Relaxed point defects in HgCd4S5 (R3m)

Each is one defect in a periodic cell, named by the atoms that it adds and removes. Nearby atoms may have rearranged, and its site needn't be the most stable one. Unless it was free, the lattice is the bulk crystal's, which may come from another functional.

Li in place of one Cd atom (Cd27Hg7LiS35, charge +1), relaxed in r2SCAN:
70
Lattice="-8.3297 -7.2137 0 2.0824 -10.8206 0 0 -2.4046 16.9828" pbc="T T T"
Hg 2.016 -10.866 0.04
Hg -2.119 -3.675 0.025
Hg -6.253 -10.277 0.13
Hg -3.923 -7.327 0.053
Hg -2.225 -11.115 0.16
S -4.203 -14.412 2.474
S 0.039 -7.208 2.479
S -6.23 -18.058 2.601
S -6.256 -10.816 2.567
S -2.092 -10.826 2.649
S -4.146 -7.229 2.591
S -2.105 -3.595 2.558
Cd -4.206 -4.799 3.345
Cd -0.036 -4.824 3.349
Cd -6.242 -15.642 3.385
Cd -4.177 -12.047 3.405
Cd 0.015 -12.028 3.431
Cd -2.037 -8.388 3.391
Cd -6.227 -8.407 3.471
S -6.245 -15.618 5.93
S -4.183 -12.012 5.936
S -2.097 -8.381 5.927
S -4.153 -4.763 5.887
S -0.006 -4.831 5.892
S 0.018 -12 5.971
S -6.247 -8.395 6.001
Cd -4.122 -16.775 6.746
Cd -0.028 -9.575 6.748
Cd 0.001 -2.456 6.745
Cd -6.255 -13.22 6.78
Cd -2.086 -13.195 6.759
Cd -4.152 -9.617 6.788
Cd -2.102 -5.983 6.78
S -4.119 -16.744 9.317
S -6.26 -13.154 9.312
S -2.09 -13.174 9.296
S -4.13 -9.579 9.332
S -0.033 -9.523 9.318
S -2.115 -5.948 9.317
S -0.003 -2.397 9.323
Cd -6.242 -17.974 9.573
Cd -4.181 -14.323 10.196
Cd -6.204 -10.764 10.175
Cd -2.065 -10.809 10.193
Cd -4.155 -7.197 10.196
Cd -0.016 -7.098 10.191
Cd -2.13 -3.556 10.182
S -4.171 -14.343 12.696
S 0.028 -14.298 12.721
S -6.268 -10.69 12.717
S -2.06 -10.746 12.733
S -4.196 -7.139 12.737
S 0.01 -7.147 12.69
Li -6.241 -15.248 13.322
Cd -2.098 -15.514 13.485
Cd -4.178 -11.962 13.469
Cd -2.056 -8.312 13.493
Cd 0.003 -4.777 13.475
S -6.256 -17.689 13.705
Cd -0.09 -11.984 13.734
Cd -6.169 -8.371 13.738
S -6.24 -16.47 15.417
S -2.129 -15.771 16.043
S -0.057 -4.866 16.047
S -4.099 -12.118 16.057
S -1.991 -8.448 16.057
S -0.152 -12.257 16.24
S -6.157 -8.709 16.239
Hg -4.125 -17.099 16.928
Hg -0.022 -9.82 16.928

Li in place of one Cd atom (Cd63Hg16LiS80, charge -1), relaxed in r2SCAN:
160
Lattice="-16.6593 0 0 -8.3297 -14.4274 0 -8.3297 4.8091 16.9828" pbc="T T T"
S -18.741 -10.818 2.54
S -14.578 -10.819 2.541
S -16.659 -7.214 2.537
S -22.907 -10.819 2.56
S -10.411 -10.819 2.56
S -20.822 -7.213 2.556
S -12.495 -7.213 2.556
S -8.329 -7.212 2.562
S -18.741 -3.605 2.56
S -14.575 -3.605 2.56
S -10.411 -3.605 2.562
S -6.247 -3.605 2.562
S -16.659 0.001 2.563
S -12.495 0.001 2.56
S -8.33 0.003 2.556
S -4.164 0 2.561
Cd -24.989 -12.02 3.39
Cd -20.817 -12.018 3.38
Cd -16.661 -12.013 3.377
Cd -12.502 -12.018 3.38
Cd -22.903 -8.415 3.392
Cd -18.733 -8.419 3.377
Cd -14.585 -8.42 3.376
Cd -10.416 -8.415 3.393
Cd -20.823 -4.812 3.392
Cd -16.659 -4.819 3.378
Cd -12.496 -4.812 3.392
Cd -8.33 -4.808 3.399
Cd -18.743 -1.203 3.39
Cd -14.575 -1.203 3.39
Cd -10.41 -1.199 3.393
Cd -6.25 -1.199 3.392
S -24.988 -12.018 5.942
S -20.823 -12.021 5.934
S -16.659 -12.022 5.933
S -12.495 -12.021 5.935
S -22.906 -8.413 5.942
S -18.741 -8.415 5.932
S -14.577 -8.415 5.932
S -10.411 -8.412 5.942
S -20.826 -4.809 5.942
S -16.659 -4.809 5.933
S -12.492 -4.809 5.942
S -8.329 -4.808 5.944
S -18.744 -1.202 5.942
S -14.574 -1.203 5.942
S -10.41 -1.203 5.942
S -6.249 -1.202 5.942
Cd -24.989 -9.613 6.796
Cd -20.824 -9.617 6.783
Cd -16.66 -9.618 6.777
Cd -12.495 -9.617 6.783
Cd -22.909 -6.01 6.806
Cd -18.742 -6.012 6.783
Cd -14.577 -6.012 6.783
Cd -10.41 -6.01 6.806
Cd -20.828 -2.406 6.795
Cd -16.66 -2.406 6.781
Cd -12.491 -2.407 6.796
Cd -8.33 -2.407 6.806
Cd -18.743 1.204 6.782
Cd -14.576 1.203 6.782
Cd -10.412 1.203 6.783
Cd -6.249 1.203 6.783
S -24.988 -9.604 9.337
S -20.825 -9.615 9.329
S -16.659 -9.617 9.324
S -12.493 -9.615 9.328
S -22.913 -6.006 9.339
S -18.744 -6.01 9.328
S -14.575 -6.01 9.328
S -10.405 -6.006 9.339
S -20.834 -2.409 9.336
S -16.659 -2.405 9.328
S -12.483 -2.41 9.337
S -8.329 -2.411 9.339
S -18.743 1.205 9.328
S -14.574 1.204 9.329
S -10.411 1.202 9.329
S -6.248 1.202 9.328
Cd -27.066 -10.815 10.178
Cd -22.913 -10.816 10.178
Cd -18.744 -10.821 10.171
Cd -14.575 -10.821 10.171
Cd -20.837 -7.206 10.184
Cd -16.66 -7.21 10.171
Cd -12.483 -7.206 10.182
Cd -18.749 -3.603 10.177
Cd -14.571 -3.603 10.177
Cd -20.825 -0.006 10.177
Cd -16.659 0.001 10.171
Cd -12.494 -0.007 10.178
Cd -8.33 -0.013 10.182
Cd -24.989 -7.203 10.254
Cd -22.915 -3.611 10.252
Cd -10.404 -3.611 10.254
S -27.073 -10.808 12.722
S -22.904 -10.809 12.722
S -18.74 -10.818 12.718
S -14.578 -10.818 12.717
S -20.83 -7.209 12.724
S -16.66 -7.214 12.718
S -12.491 -7.209 12.723
S -18.75 -3.611 12.722
S -14.571 -3.611 12.721
S -20.833 -0.001 12.721
S -16.659 0.002 12.717
S -12.484 -0.003 12.722
S -8.33 -0.004 12.723
S -24.99 -7.123 12.757
S -26.995 -3.653 12.757
S -22.983 -3.648 12.755
Cd -27.018 -8.375 13.533
Cd -22.963 -8.377 13.533
Li -24.989 -4.809 13.516
Cd -20.887 -4.78 13.533
Cd -12.436 -4.78 13.532
Cd -22.913 -1.268 13.53
Cd -10.406 -1.271 13.533
Cd -18.749 -1.205 13.55
Cd -14.571 -1.205 13.55
Cd -16.66 2.414 13.55
Cd -18.755 -8.408 13.552
Cd -14.567 -8.409 13.552
Cd -16.662 -4.804 13.553
Cd -20.821 2.404 13.553
Cd -12.498 2.403 13.553
Cd -8.331 2.392 13.552
S -24.989 -4.81 15.966
S -31.237 -8.415 16.102
S -27.074 -8.403 16.095
S -22.905 -8.405 16.095
S -18.742 -8.415 16.102
S -29.147 -4.814 16.094
S -20.835 -4.815 16.094
S -16.661 -4.812 16.102
S -27.06 -1.205 16.094
S -22.915 -1.205 16.093
S -18.745 -1.203 16.099
S -14.573 -1.203 16.1
S -24.988 2.407 16.102
S -20.827 2.408 16.102
S -16.659 2.411 16.1
S -12.491 2.407 16.103
Hg -26.997 -5.964 16.935
Hg -22.989 -5.969 16.937
Hg -24.989 -2.498 16.931
Hg -29.139 -9.607 16.969
Hg -24.993 -9.597 16.964
Hg -20.843 -9.609 16.97
Hg -16.662 -9.619 16.974
Hg -18.765 -6.003 16.97
Hg -14.562 -6.003 16.969
Hg -29.137 -2.415 16.963
Hg -20.845 -2.417 16.963
Hg -16.661 -2.406 16.976
Hg -27.071 1.181 16.969
Hg -22.91 1.181 16.969
Hg -18.745 1.202 16.976
Hg -14.579 1.203 16.976

Li in place of one Cd atom (Cd63Hg16LiS80, atomic moments summing to 0.7 μB), relaxed in r2SCAN:
160
Lattice="-16.6593 0 0 -8.3297 -14.4274 0 -8.3297 4.8091 16.9828" pbc="T T T"
S -22.907 -10.82 2.547
S -18.741 -10.819 2.534
S -14.578 -10.82 2.534
S -10.411 -10.82 2.547
S -20.821 -7.215 2.544
S -16.659 -7.215 2.533
S -12.496 -7.215 2.543
S -18.741 -3.606 2.548
S -14.576 -3.606 2.547
S -12.494 0 2.547
S -8.33 0.003 2.543
S -4.163 0 2.548
S -8.33 -7.214 2.551
S -10.412 -3.606 2.551
S -6.247 -3.606 2.552
S -16.658 0.001 2.551
Cd -24.991 -12.022 3.386
Cd -20.821 -12.021 3.38
Cd -16.66 -12.018 3.38
Cd -12.5 -12.021 3.38
Cd -22.904 -8.416 3.389
Cd -18.737 -8.419 3.381
Cd -14.583 -8.42 3.38
Cd -10.417 -8.416 3.388
Cd -20.823 -4.813 3.389
Cd -16.66 -4.817 3.379
Cd -12.497 -4.814 3.389
Cd -8.33 -4.81 3.395
Cd -18.744 -1.204 3.387
Cd -14.576 -1.205 3.387
Cd -10.41 -1.2 3.389
Cd -6.251 -1.2 3.389
S -24.989 -12.02 5.931
S -20.824 -12.022 5.926
S -16.659 -12.022 5.927
S -12.494 -12.022 5.926
S -22.906 -8.414 5.931
S -18.741 -8.416 5.927
S -14.577 -8.416 5.927
S -10.412 -8.414 5.931
S -20.825 -4.81 5.932
S -16.659 -4.809 5.926
S -12.493 -4.81 5.931
S -8.329 -4.809 5.935
S -18.744 -1.203 5.932
S -14.574 -1.203 5.931
S -10.41 -1.202 5.931
S -6.249 -1.202 5.932
Cd -24.99 -9.615 6.787
Cd -20.825 -9.619 6.777
Cd -16.66 -9.618 6.774
Cd -12.494 -9.619 6.777
Cd -22.909 -6.011 6.796
Cd -18.742 -6.011 6.777
Cd -14.577 -6.011 6.777
Cd -10.411 -6.011 6.796
Cd -20.828 -2.407 6.787
Cd -16.66 -2.405 6.775
Cd -12.491 -2.407 6.787
Cd -8.33 -2.407 6.796
Cd -18.742 1.202 6.776
Cd -14.578 1.201 6.776
Cd -10.413 1.201 6.777
Cd -6.248 1.201 6.777
S -24.989 -9.607 9.328
S -20.826 -9.617 9.322
S -16.659 -9.618 9.321
S -12.493 -9.617 9.322
S -22.913 -6.007 9.329
S -18.744 -6.01 9.322
S -14.575 -6.01 9.322
S -10.406 -6.009 9.33
S -20.835 -2.41 9.328
S -16.66 -2.405 9.321
S -12.484 -2.411 9.328
S -8.33 -2.412 9.33
S -18.743 1.203 9.322
S -14.576 1.202 9.322
S -10.412 1.2 9.322
S -6.248 1.201 9.322
Cd -27.066 -10.817 10.166
Cd -22.913 -10.818 10.165
Cd -18.745 -10.823 10.161
Cd -14.575 -10.823 10.161
Cd -24.989 -7.205 10.237
Cd -20.836 -7.208 10.168
Cd -16.66 -7.211 10.16
Cd -12.484 -7.207 10.168
Cd -22.916 -3.612 10.237
Cd -18.749 -3.603 10.164
Cd -14.571 -3.603 10.165
Cd -10.404 -3.613 10.237
Cd -20.825 -0.008 10.165
Cd -16.66 0 10.161
Cd -12.495 -0.009 10.166
Cd -8.33 -0.014 10.169
S -27.074 -10.811 12.717
S -22.905 -10.811 12.716
S -18.741 -10.819 12.713
S -14.579 -10.82 12.714
S -20.83 -7.211 12.716
S -16.661 -7.214 12.713
S -12.491 -7.211 12.716
S -24.991 -7.124 12.747
S -26.994 -3.656 12.747
S -22.985 -3.651 12.748
S -18.751 -3.612 12.715
S -14.571 -3.613 12.716
S -20.834 -0.004 12.716
S -16.66 0 12.713
S -12.485 -0.005 12.717
S -8.331 -0.006 12.717
Cd -27.018 -8.377 13.512
Cd -22.963 -8.378 13.511
Cd -18.754 -8.41 13.536
Cd -14.568 -8.41 13.536
Li -24.991 -4.812 13.506
Cd -20.887 -4.781 13.509
Cd -16.661 -4.805 13.535
Cd -12.435 -4.781 13.511
Cd -22.914 -1.269 13.51
Cd -10.405 -1.273 13.511
Cd -18.749 -1.206 13.533
Cd -14.571 -1.205 13.534
Cd -20.822 2.403 13.537
Cd -16.66 2.413 13.534
Cd -12.497 2.402 13.537
Cd -8.331 2.392 13.536
S -24.986 -4.81 15.968
S -31.233 -8.413 16.094
S -27.07 -8.399 16.084
S -22.903 -8.401 16.084
S -18.739 -8.413 16.094
S -29.141 -4.815 16.084
S -20.834 -4.814 16.084
S -16.658 -4.809 16.094
S -27.057 -1.207 16.084
S -22.917 -1.208 16.084
S -18.745 -1.203 16.093
S -14.571 -1.203 16.093
S -24.986 2.407 16.094
S -20.825 2.408 16.095
S -16.658 2.412 16.093
S -12.489 2.407 16.095
Hg -27 -5.969 16.947
Hg -22.985 -5.972 16.945
Hg -24.993 -2.497 16.942
Hg -29.138 -9.609 16.967
Hg -24.991 -9.596 16.959
Hg -20.845 -9.61 16.967
Hg -18.764 -6.004 16.966
Hg -14.562 -6.003 16.967
Hg -29.137 -2.416 16.96
Hg -20.846 -2.417 16.959
Hg -16.661 -2.404 16.975
Hg -27.073 1.178 16.967
Hg -22.911 1.178 16.966
Hg -18.743 1.202 16.975
Hg -14.579 1.203 16.975
Hg -8.333 4.807 16.973

Bi in place of one S atom (BiCd28Hg7S34, charge -1), loosely relaxed in r2SCAN:
70
Lattice="-8.3297 -7.2137 0 2.0824 -10.8206 0 0 -2.4046 16.9828" pbc="T T T"
Hg -4.103 -7.17 0.036
Hg -4.212 -14.501 0.132
Hg -6.205 -10.755 0.086
Hg 0.009 -7.268 0.096
S -6.256 -17.997 2.539
S -2.101 -10.85 2.547
S -2.049 -3.597 2.545
S -4.162 -7.203 2.604
S -4.119 -14.462 2.71
S -6.241 -10.746 2.684
S -0.065 -7.251 2.688
Cd 0.009 -12.014 3.342
Cd -6.261 -15.622 3.412
Cd -4.177 -12.027 3.401
Cd -2.136 -8.482 3.433
Cd -6.273 -8.339 3.428
Cd -4.084 -4.81 3.426
Cd 0.017 -4.815 3.369
S 0.019 -12.011 5.903
S -0.004 -4.821 5.936
S -6.249 -15.627 5.972
S -4.161 -12.015 5.965
S -6.254 -8.389 5.981
S -2.11 -8.438 5.985
S -4.149 -4.797 5.975
Cd -0.005 -2.421 6.746
Cd -4.157 -16.808 6.793
Cd -6.247 -13.217 6.77
Cd -2.056 -13.2 6.751
Cd -4.195 -9.625 6.814
Cd -0.003 -9.624 6.77
Cd -2.078 -6.022 6.768
S -4.17 -16.822 9.333
S -6.245 -13.224 9.311
S -2.032 -13.183 9.29
S 0.004 -9.615 9.312
S -2.128 -5.999 9.304
S -0.001 -2.459 9.287
S -4.177 -9.621 9.354
Cd -6.249 -18.092 10.085
Cd -4.113 -14.388 10.085
Cd -0.036 -7.19 10.088
Cd -6.252 -10.837 10.196
Cd -2.076 -10.799 10.188
Cd -4.182 -7.218 10.191
Cd -2.085 -3.613 10.196
S -6.252 -18.128 12.612
S -4.092 -14.373 12.609
S -0.071 -7.165 12.611
S -6.247 -10.829 12.723
S -2.081 -10.803 12.716
S -4.176 -7.22 12.72
S -2.088 -3.612 12.724
Cd -6.244 -15.637 13.127
Cd -2.093 -15.638 13.583
Cd -4.163 -12.013 13.598
Cd -0.014 -12.022 13.584
Cd -6.249 -8.421 13.593
Cd -2.082 -8.408 13.596
Cd 0.002 -4.808 13.602
Bi -6.251 -15.594 15.907
S -2.052 -15.768 16.108
S -0.161 -12.081 16.107
S -4.095 -11.943 16.121
S -6.214 -8.495 16.116
S -2.086 -8.374 16.119
S 0.043 -4.669 16.121
Hg -2.191 -13.416 16.934
Hg 1.997 -13.063 16.917
Hg -1.95 -5.971 16.925

Bi in place of one S atom (BiCd28Hg7S34, charge +1), loosely relaxed in r2SCAN:
70
Lattice="-8.3297 -7.2137 0 2.0824 -10.8206 0 0 -2.4046 16.9828" pbc="T T T"
Hg -4.179 -14.277 0.043
Hg -6.87 -11.452 0.217
Hg -2.668 -10.929 0.291
Hg -0.765 -6.839 0.624
S -6.221 -18.048 2.453
S -4.137 -7.273 2.521
S -2.019 -3.659 2.546
S -4.078 -14.436 2.599
S -6.23 -10.847 2.627
S -2.046 -10.835 2.658
S 0.002 -7.239 2.856
Cd -6.125 -15.713 3.376
Cd 0.094 -12.075 3.351
Cd -6.256 -8.411 3.379
Cd -4.096 -4.869 3.37
Cd -4.17 -12.07 3.502
Cd -2.161 -8.456 3.566
Cd 0.035 -4.759 3.577
S -6.228 -15.643 5.921
S 0.041 -12.011 5.891
S -6.229 -8.417 5.923
S -4.135 -4.801 5.907
S -4.137 -12.028 6.018
S -2.1 -8.426 6.067
S 0.017 -4.829 6.068
Cd -4.127 -16.83 6.737
Cd -6.209 -13.267 6.814
Cd -2.014 -13.228 6.763
Cd 0.025 -9.629 6.781
Cd -2.105 -6 6.828
Cd 0.019 -2.396 6.767
Cd -4.196 -9.632 6.857
S -4.114 -16.805 9.278
S -1.986 -13.172 9.306
S 0.027 -9.594 9.328
S 0.044 -2.462 9.294
S -6.208 -13.237 9.354
S -4.139 -9.608 9.392
S -2.12 -5.933 9.357
Cd -6.194 -18.082 9.957
Cd -4.055 -14.391 10.062
Cd -0.042 -7.158 10.052
Cd -6.211 -10.838 10.194
Cd -2.043 -10.8 10.204
Cd -4.156 -7.202 10.19
Cd -2.038 -3.554 10.261
S -6.138 -18.125 12.501
S -4.078 -14.399 12.628
S -0.04 -7.116 12.618
Cd -6.237 -15.635 12.741
S -6.201 -10.804 12.735
S -4.079 -7.16 12.729
S 0.054 -14.307 12.812
S -2.046 -10.825 12.768
Cd -2.016 -15.59 13.548
Cd -6.142 -8.393 13.543
Cd -2.017 -8.42 13.546
Cd -4.138 -12.026 13.57
Cd 0.101 -11.887 13.617
Cd 0.045 -4.752 13.597
Bi -6.496 -16.186 15.634
S -2.046 -15.487 16.094
S -4.537 -12.324 16.074
S 0.487 -11.224 16.105
S -6.069 -8.354 16.073
S -2.394 -8.375 16.09
S -0.015 -4.721 16.144
Hg -6.128 -20.304 16.824
Hg -4.4 -10 16.964
Hg -2.128 -5.906 16.97

Bi in place of one S atom (BiCd28Hg7S34, charge +3), relaxed in r2SCAN:
70
Lattice="-8.3297 -7.2137 0 2.0824 -10.8206 0 0 -2.4046 16.9828" pbc="T T T"
Hg -4.286 -7.438 0.108
Hg -2.344 -3.526 0.087
Hg -2.468 -11.106 0.255
Hg -6.446 -10.359 0.254
Hg -0.912 -6.835 0.769
S -4.104 -14.408 2.402
S -6.157 -18.09 2.488
S -6.175 -10.852 2.637
S -1.99 -10.816 2.632
S -4.092 -7.264 2.613
S -2.025 -3.632 2.572
S 0.075 -7.243 2.855
Cd -4.161 -4.811 3.341
Cd -6.017 -15.738 3.382
Cd -4.074 -12.105 3.44
Cd 0.127 -12.04 3.411
Cd -6.206 -8.414 3.507
Cd -2.101 -8.474 3.616
Cd 0.043 -4.739 3.552
S -6.195 -15.625 5.913
S -4.137 -12.008 5.945
S 0.077 -11.98 5.933
S -4.159 -4.773 5.877
S -6.218 -8.386 6.019
S 0.031 -4.783 6.047
S -2.059 -8.406 6.096
Cd -2.015 -13.192 6.686
Cd -4.11 -16.788 6.805
Cd -6.2 -13.239 6.767
Cd -4.159 -9.632 6.828
Cd 0.065 -9.597 6.798
Cd -2.106 -5.957 6.763
Cd 0.029 -2.381 6.833
S -1.943 -13.125 9.225
S -6.194 -13.209 9.32
S -2.141 -5.928 9.301
S -4.106 -16.763 9.384
S -4.113 -9.598 9.362
S 0.053 -9.536 9.375
S 0.05 -2.398 9.398
Cd -6.198 -18.016 9.862
Cd -4 -14.288 9.989
Cd -0.051 -7.074 10.007
Cd -6.168 -10.816 10.146
Cd -2.027 -10.783 10.147
Cd -4.129 -7.22 10.187
Cd -2.066 -3.566 10.182
Cd -6.094 -15.445 12.413
S -3.945 -14.328 12.575
S 0.03 -7.151 12.595
S -6.208 -10.772 12.696
S -2.022 -10.849 12.706
S -4.06 -7.238 12.732
S -2.017 -3.644 12.729
S -6.18 -17.908 13.081
Cd -2.005 -15.679 13.536
Cd -4.154 -11.969 13.506
Cd -1.958 -8.466 13.458
Cd 0.103 -4.782 13.524
Cd -0.083 -12.16 13.602
Cd -6.069 -8.442 13.653
Bi 1.317 -9.51 15.34
S -2.274 -8.382 16.039
S -2.274 -15.68 16.06
S -4.254 -12.183 16.059
S 0.206 -11.703 16.144
S -0.154 -4.876 16.057
S -6.155 -8.486 16.156
Hg -4.645 -16.764 16.844
Hg -8.273 -9.648 16.89

Bi in place of one S atom (BiCd28Hg7S34, charge +2, atomic moments summing to 0.7 μB), relaxed in r2SCAN:
70
Lattice="-8.3297 -7.2137 0 2.0824 -10.8206 0 0 -2.4046 16.9828" pbc="T T T"
Hg -4.314 -7.394 0.064
Hg -2.262 -3.534 0.074
Hg -2.541 -11.061 0.252
Hg -6.514 -10.343 0.273
Hg -0.861 -6.805 0.721
S -6.185 -18.071 2.433
S -4.068 -14.434 2.521
S -6.18 -10.856 2.641
S -2.017 -10.814 2.627
S -4.13 -7.252 2.58
S -2.016 -3.625 2.571
S 0.032 -7.251 2.867
Cd -6.065 -15.73 3.374
Cd 0.114 -12.026 3.388
Cd -4.111 -4.827 3.404
Cd -4.076 -12.102 3.481
Cd -6.24 -8.396 3.464
Cd -2.152 -8.459 3.587
Cd 0.035 -4.754 3.551
S -6.212 -15.639 5.901
S 0.044 -12.008 5.909
S -4.127 -4.793 5.924
S -4.136 -12.018 5.981
S -6.223 -8.404 5.97
S 0.034 -4.804 6.037
S -2.074 -8.421 6.068
Cd -4.122 -16.807 6.768
Cd -6.204 -13.258 6.786
Cd -2.026 -13.214 6.761
Cd -4.172 -9.627 6.843
Cd 0.052 -9.623 6.782
Cd -2.079 -5.988 6.812
Cd 0.019 -2.385 6.795
S -4.101 -16.811 9.3
S -6.197 -13.244 9.322
S -2.001 -13.193 9.297
S 0.051 -9.615 9.322
S -2.084 -5.97 9.339
S 0.042 -2.444 9.319
S -4.129 -9.621 9.368
Cd -6.177 -18.066 10.005
Cd -0.002 -7.187 10.038
Cd -4.069 -14.399 10.07
Cd -6.205 -10.846 10.135
Cd -2.032 -10.81 10.148
Cd -4.131 -7.216 10.155
Cd -2.046 -3.585 10.191
S -6.136 -18.122 12.567
S -4.07 -14.416 12.646
S -0.001 -7.172 12.61
S 0.044 -14.39 12.75
S -2.031 -10.859 12.713
S -6.196 -10.825 12.689
S -4.07 -7.211 12.704
Cd -6.199 -15.652 12.852
Cd -2.017 -15.644 13.5
Cd -4.138 -12.029 13.482
Cd 0.08 -11.991 13.522
Cd -2.003 -8.465 13.461
Cd -6.128 -8.431 13.519
Cd 0.059 -4.787 13.469
Bi -6.844 -16.296 15.781
S 0.356 -11.437 16.036
S -2.327 -8.361 16.039
S -0.154 -4.77 16.036
S -2.165 -15.613 16.056
S -4.307 -12.168 16.057
S -6.132 -8.422 16.052
Hg -6.207 -20.336 16.813
Hg -4.388 -16.749 16.938

Ag in place of one Hg atom (AgCd28Hg6S35, charge +1), loosely relaxed in r2SCAN:
70
Lattice="-8.3297 -7.2137 0 2.0824 -10.8206 0 0 -2.4046 16.9828" pbc="T T T"
Hg -4.28 -14.73 0.122
Hg -4.087 -7.131 0.079
Hg -5.574 -11.021 0.153
Hg -0.002 -6.581 0.285
Ag -7.836 -6.865 0.494
S -6.237 -10.792 2.544
S -2.073 -10.821 2.517
S -2.074 -3.591 2.474
S -4.164 -14.399 2.611
S -4.131 -7.191 2.592
S 0.031 -7.202 2.656
S -6.263 -18.03 2.794
Cd -4.146 -11.986 3.446
Cd -0.028 -12.049 3.435
Cd -6.221 -8.378 3.442
Cd -2.084 -8.446 3.406
Cd -4.129 -4.773 3.411
Cd -0.018 -4.75 3.431
Cd -6.195 -15.634 3.521
S -2.066 -8.445 5.934
S -4.162 -4.806 5.941
S -0.004 -4.764 5.945
S -6.252 -15.605 6.041
S -4.174 -12.01 5.958
S -0.013 -12.028 5.971
S -6.202 -8.417 5.978
Cd -2.073 -6.034 6.725
Cd -4.157 -16.832 6.803
Cd -6.264 -13.191 6.805
Cd -2.098 -13.226 6.778
Cd -4.138 -9.621 6.836
Cd 0.001 -9.634 6.831
Cd 0.019 -2.359 6.794
S -4.17 -16.841 9.346
S -6.269 -13.213 9.34
S -2.127 -13.2 9.306
S -2.078 -6.057 9.259
S 0.012 -2.387 9.332
S -4.156 -9.643 9.37
S -0.008 -9.61 9.376
Cd -2.107 -3.629 9.951
Cd -4.186 -14.43 10.131
Cd -4.157 -7.22 10.128
Cd -6.253 -18.028 10.191
Cd -6.255 -10.825 10.182
Cd -2.072 -10.83 10.217
Cd -0.007 -7.2 10.186
S -0.146 -14.514 12.477
S -4.221 -14.428 12.682
S -6.289 -10.855 12.735
S -4.159 -7.259 12.67
S -6.303 -18.043 12.752
S -2.053 -10.847 12.785
S -0.016 -7.141 12.753
Cd -0.005 -12.199 13.43
Cd -2.159 -15.681 13.478
Cd -6.289 -15.618 13.507
Cd -4.186 -12.042 13.508
Cd -6.262 -8.422 13.45
Cd -2.066 -8.417 13.499
Cd -0.145 -4.706 13.462
S 0.393 -13.002 15.916
S -0.693 -4.039 15.937
S -2.4 -15.69 16.009
S -6.118 -8.509 15.976
S -6.214 -15.631 16.092
S -3.935 -11.938 16.067
S -2.039 -8.29 16.069
Hg -2.356 -5.867 16.9
Hg -1.96 -13.377 16.965

Ag in place of one Hg atom (AgCd28Hg6S35, charge +3), loosely relaxed in r2SCAN:
70
Lattice="-8.3297 -7.2137 0 2.0824 -10.8206 0 0 -2.4046 16.9828" pbc="T T T"
Hg -4.156 -14.348 0.012
Hg -4.044 -7.167 0.036
Hg -2.278 -3.601 0.135
Hg -2.559 -11.057 0.211
Hg 0.057 -6.634 0.184
S 1.023 -11.107 0.953
S -6.286 -10.899 2.441
S -4.143 -14.416 2.522
S -4.247 -7.233 2.541
S -2.101 -10.812 2.617
S -0.041 -7.234 2.56
S -2.108 -3.697 2.613
S 1.966 -10.832 2.722
Cd -6.234 -15.499 3.408
Cd -4.22 -12.039 3.446
Cd -6.157 -8.618 3.443
Cd -2.158 -8.381 3.424
Cd -4.222 -4.863 3.458
Cd 0.01 -4.831 3.48
Cd -0.21 -12.225 3.607
S -6.282 -15.617 5.91
S -4.205 -11.996 5.943
S -6.306 -8.385 5.912
S -2.124 -8.39 5.927
S -4.194 -4.77 5.954
S -0.02 -4.787 5.969
S -0.045 -11.994 6.057
Cd -4.19 -16.797 6.759
Cd -6.271 -13.219 6.791
Cd -2.152 -13.209 6.842
Cd -4.211 -9.585 6.765
Cd -0.042 -9.556 6.799
Cd -2.118 -5.991 6.767
Cd -0.022 -2.396 6.817
S -4.159 -16.779 9.284
S -6.259 -13.192 9.315
S -4.213 -9.569 9.288
S -0.016 -9.588 9.333
S -2.092 -6 9.293
S -0.019 -2.365 9.345
S -2.097 -13.176 9.365
Cd -6.222 -17.976 10.07
Cd -4.183 -14.391 10.119
Cd -6.266 -10.796 10.118
Cd -2.142 -10.747 10.091
Cd -4.179 -7.175 10.099
Cd -0.007 -7.18 10.1
Cd -2.099 -3.616 10.077
S -6.196 -17.986 12.66
S -4.172 -14.404 12.674
S -6.205 -10.773 12.682
S -2.109 -10.744 12.682
S -4.125 -7.161 12.652
S 0.007 -7.165 12.662
S -2.07 -3.602 12.667
Cd 0.005 -11.98 12.901
Cd -6.264 -15.586 13.427
Cd -2.099 -15.593 13.426
Cd -6.186 -8.366 13.427
Cd 0.051 -4.767 13.398
Cd -4.147 -12.027 13.456
Cd -2.058 -8.342 13.473
S -6.195 -15.608 15.997
S -2.066 -15.573 16
S -4.146 -11.95 16.033
S -2.042 -8.354 16.037
S -6.07 -8.292 15.998
S -0.092 -4.943 15.984
Ag -7.626 -9.991 16.361
Hg -6.235 -13.169 16.851
